Relaxed structures from a DFT study of cyclo[CH2CHCHCHCHCH] adsorbed on W(110)

They can include metastable forms and reference structures, such as a clean host or a free molecule. Learned potentials proposed many of the starting structures, and made any amorphous part.

A slab (C6H7W64), relaxed in rev-vdW-DF2 with the first 32 atoms held:
77
Lattice="10.9878 0 0 -3.6626 10.3594 0 0 0 25" pbc="T T F"
W 0 0 6
W 2.747 0 6
W 5.494 0 6
W 8.241 0 6
W -0.916 2.59 6
W 1.831 2.59 6
W 4.578 2.59 6
W 7.325 2.59 6
W -1.831 5.18 6
W 0.916 5.18 6
W 3.663 5.18 6
W 6.41 5.18 6
W -2.747 7.769 6
W 0 7.769 6
W 2.747 7.769 6
W 5.494 7.769 6
W 0.916 1.295 8.243
W 3.663 1.295 8.243
W 6.41 1.295 8.243
W 9.156 1.295 8.243
W 0 3.885 8.243
W 2.747 3.885 8.243
W 5.494 3.885 8.243
W 8.241 3.885 8.243
W -0.916 6.475 8.243
W 1.831 6.475 8.243
W 4.578 6.475 8.243
W 7.325 6.475 8.243
W -1.831 9.064 8.243
W 0.916 9.064 8.243
W 3.663 9.064 8.243
W 6.41 9.064 8.243
W 2.744 0.001 10.486
W 10.974 0.016 10.495
W 1.833 2.59 10.483
W 4.588 2.582 10.493
W 7.336 2.582 10.483
W 10.06 2.604 10.499
W -1.819 5.195 10.464
W 0.922 5.177 10.494
W 3.668 5.176 10.489
W 6.423 5.168 10.496
W -2.746 7.772 10.481
W 0.003 7.772 10.495
W 2.752 7.762 10.494
W 5.495 7.767 10.48
W 1.826 10.348 10.47
W 4.564 10.355 10.481
W 3.653 1.29 12.645
W 0.012 3.883 12.648
W -0.912 6.473 12.64
W 7.334 6.483 12.639
W 3.671 9.046 12.645
W 6.418 9.047 12.638
W 0.913 9.064 12.639
W 0.935 1.301 12.653
W 6.422 1.28 12.719
W 2.756 3.885 12.661
W 5.47 3.907 12.672
W 1.84 6.471 12.664
W 4.589 6.463 12.661
W -1.832 9.062 12.658
W 9.178 1.254 12.803
W 8.258 3.904 12.761
C 6.72 3.091 14.617
C 7.635 0.796 14.846
C 6.482 1.662 14.882
H 5.83 3.738 14.859
C 8.041 3.681 14.934
C 8.987 1.363 14.998
H 3.822 10.104 15.138
H 5.575 1.351 15.402
H 7.967 4.677 15.392
H 9.693 0.654 15.45
C 8.998 2.742 15.649
H -0.968 3.155 15.633
H 8.7 2.645 16.718

A slab (C6H7W64), relaxed in rev-vdW-DF2 with the first 32 atoms held:
77
Lattice="10.9878 0 0 -3.6626 10.3594 0 0 0 25" pbc="T T F"
W 0 0 6
W 2.747 0 6
W 5.494 0 6
W 8.241 0 6
W -0.916 2.59 6
W 1.831 2.59 6
W 4.578 2.59 6
W 7.325 2.59 6
W -1.831 5.18 6
W 0.916 5.18 6
W 3.663 5.18 6
W 6.41 5.18 6
W -2.747 7.769 6
W 0 7.769 6
W 2.747 7.769 6
W 5.494 7.769 6
W 0.916 1.295 8.243
W 3.663 1.295 8.243
W 6.41 1.295 8.243
W 9.156 1.295 8.243
W 0 3.885 8.243
W 2.747 3.885 8.243
W 5.494 3.885 8.243
W 8.241 3.885 8.243
W -0.916 6.475 8.243
W 1.831 6.475 8.243
W 4.578 6.475 8.243
W 7.325 6.475 8.243
W -1.831 9.064 8.243
W 0.916 9.064 8.243
W 3.663 9.064 8.243
W 6.41 9.064 8.243
W 2.742 0.007 10.48
W 5.488 0.004 10.499
W 8.237 -0.001 10.497
W 10.985 -0.001 10.482
W 1.816 2.601 10.495
W 4.574 2.594 10.486
W 7.317 2.594 10.497
W 10.066 2.584 10.475
W -1.824 5.165 10.491
W 0.911 5.196 10.5
W 3.655 5.184 10.486
W 6.406 5.181 10.481
W -2.731 7.758 10.494
W 0.012 7.772 10.483
W 2.749 7.774 10.485
W 5.496 7.773 10.484
W 0.902 1.276 12.644
W 9.149 1.296 12.644
W 8.214 3.886 12.637
W 4.598 6.488 12.626
W 7.302 6.485 12.647
W -1.85 9.094 12.644
W 0.9 9.095 12.649
W 3.644 1.302 12.657
W 6.397 1.302 12.668
W 2.748 3.857 12.658
W 5.468 3.895 12.66
W 1.83 6.526 12.713
W 3.672 9.081 12.653
W 6.404 9.069 12.662
W -0.01 3.873 12.768
W -0.946 6.505 12.787
C 1.516 4.587 14.614
H 2.693 6.452 14.554
C 0.525 6.913 14.716
H 2.368 3.935 14.931
C -0.925 4.884 14.927
C 0.21 4.006 14.952
C 1.713 6.033 15.035
C -0.814 6.337 14.952
H 0.621 7.938 15.105
H 9.101 4.472 15.258
H 0.137 3.036 15.445
H -1.538 6.9 15.545
H 2.023 6.131 16.094

A slab (C6H7W64), relaxed in rev-vdW-DF2 with the first 32 atoms held:
77
Lattice="10.9878 0 0 -3.6626 10.3594 0 0 0 25" pbc="T T F"
W 0 0 6
W 2.747 0 6
W 5.494 0 6
W 8.241 0 6
W -0.916 2.59 6
W 1.831 2.59 6
W 4.578 2.59 6
W 7.325 2.59 6
W -1.831 5.18 6
W 0.916 5.18 6
W 3.663 5.18 6
W 6.41 5.18 6
W -2.747 7.769 6
W 0 7.769 6
W 2.747 7.769 6
W 5.494 7.769 6
W 0.916 1.295 8.243
W 3.663 1.295 8.243
W 6.41 1.295 8.243
W 9.156 1.295 8.243
W 0 3.885 8.243
W 2.747 3.885 8.243
W 5.494 3.885 8.243
W 8.241 3.885 8.243
W -0.916 6.475 8.243
W 1.831 6.475 8.243
W 4.578 6.475 8.243
W 7.325 6.475 8.243
W -1.831 9.064 8.243
W 0.916 9.064 8.243
W 3.663 9.064 8.243
W 6.41 9.064 8.243
W 0.009 0.012 10.467
W 2.764 0.009 10.475
W 1.831 2.599 10.488
W 4.574 2.582 10.492
W 7.334 2.583 10.481
W 10.066 2.595 10.483
W 0.905 5.188 10.493
W 3.646 5.186 10.488
W 6.392 5.17 10.468
W 9.144 5.195 10.497
W -2.752 7.794 10.483
W 0.002 7.771 10.497
W 2.751 7.763 10.498
W 5.504 7.756 10.511
W 4.597 10.344 10.5
W 1.84 10.355 10.492
W 0.912 1.333 12.63
W 5.468 3.827 12.603
W -1.819 9.114 12.643
W 3.664 1.286 12.656
W 6.42 1.28 12.66
W 9.169 1.298 12.658
W -0.022 3.898 12.662
W 2.732 3.892 12.658
W 8.229 3.861 12.66
W 7.282 6.392 12.72
W -0.916 6.452 12.679
W 1.838 6.472 12.672
W 4.57 6.468 12.704
W 0.931 9.06 12.659
W 3.66 9.068 12.669
W 6.431 9.121 12.771
C 8.416 6.992 14.61
C 7.946 8.405 14.569
C 7.46 5.921 14.848
C 6.042 6.328 14.78
H -1.519 6.824 14.935
H -2.246 9.145 14.859
C 6.577 8.77 14.968
H 5.378 5.499 15.079
H 7.79 4.978 15.298
C 5.739 7.641 15.52
H 4.667 7.892 15.452
H 6.497 9.724 15.5
H 5.958 7.479 16.598

A slab (C6H7W64), relaxed in rev-vdW-DF2 with the first 32 atoms held:
77
Lattice="10.9878 0 0 -3.6626 10.3594 0 0 0 25" pbc="T T F"
W 0 0 6
W 2.747 0 6
W 5.494 0 6
W 8.241 0 6
W -0.916 2.59 6
W 1.831 2.59 6
W 4.578 2.59 6
W 7.325 2.59 6
W -1.831 5.18 6
W 0.916 5.18 6
W 3.663 5.18 6
W 6.41 5.18 6
W -2.747 7.769 6
W 0 7.769 6
W 2.747 7.769 6
W 5.494 7.769 6
W 0.916 1.295 8.243
W 3.663 1.295 8.243
W 6.41 1.295 8.243
W 9.156 1.295 8.243
W 0 3.885 8.243
W 2.747 3.885 8.243
W 5.494 3.885 8.243
W 8.241 3.885 8.243
W -0.916 6.475 8.243
W 1.831 6.475 8.243
W 4.578 6.475 8.243
W 7.325 6.475 8.243
W -1.831 9.064 8.243
W 0.916 9.064 8.243
W 3.663 9.064 8.243
W 6.41 9.064 8.243
W 0 0 10.492
W 8.237 0.005 10.486
W 1.818 2.573 10.463
W 4.565 2.589 10.488
W 7.306 2.604 10.5
W 10.066 2.591 10.486
W -1.828 5.179 10.481
W 0.929 5.172 10.498
W 3.673 5.173 10.489
W 6.406 5.193 10.488
W -2.738 7.766 10.494
W 0.012 7.761 10.494
W 2.758 7.759 10.498
W 5.505 7.788 10.463
W -0.909 10.353 10.494
W 1.833 10.356 10.481
W 0.908 1.29 12.635
W 3.669 1.277 12.645
W 6.413 1.284 12.648
W 8.252 3.885 12.648
W 7.345 6.474 12.645
W 6.411 9.073 12.635
W 9.154 1.296 12.665
W -0.022 3.872 12.65
W 2.723 3.876 12.69
W -0.909 6.464 12.661
W 1.809 6.49 12.698
W 4.579 6.5 12.691
W -1.823 9.059 12.663
W 0.927 9.062 12.661
W 3.667 9.089 12.65
W 5.487 3.89 12.803
C 3.862 3.515 14.887
C 2.661 4.33 14.889
C 5.298 5.544 14.888
H 1.931 6.404 14.904
C 4.129 6.406 14.889
C 5.185 4.101 14.991
H 3.776 2.466 15.196
H 6.258 5.974 15.197
H 1.793 3.831 15.334
C 2.807 5.784 15.293
H 4.311 7.39 15.334
H 5.972 3.545 15.505
H 2.658 5.889 16.39

A slab (C6H7W64), relaxed in rev-vdW-DF2 with the first 32 atoms held:
77
Lattice="10.9878 0 0 -3.6626 10.3594 0 0 0 25" pbc="T T F"
W 0 0 6
W 2.747 0 6
W 5.494 0 6
W 8.241 0 6
W -0.916 2.59 6
W 1.831 2.59 6
W 4.578 2.59 6
W 7.325 2.59 6
W -1.831 5.18 6
W 0.916 5.18 6
W 3.663 5.18 6
W 6.41 5.18 6
W -2.747 7.769 6
W 0 7.769 6
W 2.747 7.769 6
W 5.494 7.769 6
W 0.916 1.295 8.243
W 3.663 1.295 8.243
W 6.41 1.295 8.243
W 9.156 1.295 8.243
W 0 3.885 8.243
W 2.747 3.885 8.243
W 5.494 3.885 8.243
W 8.241 3.885 8.243
W -0.916 6.475 8.243
W 1.831 6.475 8.243
W 4.578 6.475 8.243
W 7.325 6.475 8.243
W -1.831 9.064 8.243
W 0.916 9.064 8.243
W 3.663 9.064 8.243
W 6.41 9.064 8.243
W 2.754 0.006 10.475
W -0.914 2.585 10.482
W 1.833 2.589 10.486
W 4.58 2.588 10.497
W 7.332 2.588 10.497
W 0.904 5.187 10.489
W 3.663 5.178 10.486
W 6.406 5.17 10.475
W 9.147 5.189 10.498
W -2.74 7.765 10.481
W -0.012 7.774 10.498
W 2.752 7.769 10.482
W 5.502 7.761 10.492
W -3.652 10.354 10.492
W 1.834 10.353 10.497
W 4.58 10.358 10.486
W 0.923 1.3 12.649
W 3.664 1.297 12.647
W 0.013 3.853 12.632
W 5.491 3.88 12.646
W 1.862 6.473 12.632
W 4.573 6.463 12.648
W 0.936 9.072 12.65
W 6.416 1.289 12.668
W 9.167 1.291 12.659
W 2.747 3.883 12.664
W 8.24 3.862 12.651
W 7.319 6.467 12.733
W -1.826 9.068 12.733
W 3.669 9.054 12.658
W 6.371 9.088 12.661
W -0.893 6.459 12.764
H -0.272 5.997 14.573
C 7.482 8.27 14.691
C 8.486 6.011 14.79
C -1.039 8.092 14.793
C 7.308 6.84 14.919
C -2.219 8.921 14.914
H 6.592 8.895 14.944
C -1.149 6.615 15.097
H 8.388 4.978 15.153
H -0.103 8.534 15.165
H 6.421 6.475 15.439
H -2.178 9.872 15.447
H -0.813 6.377 16.127
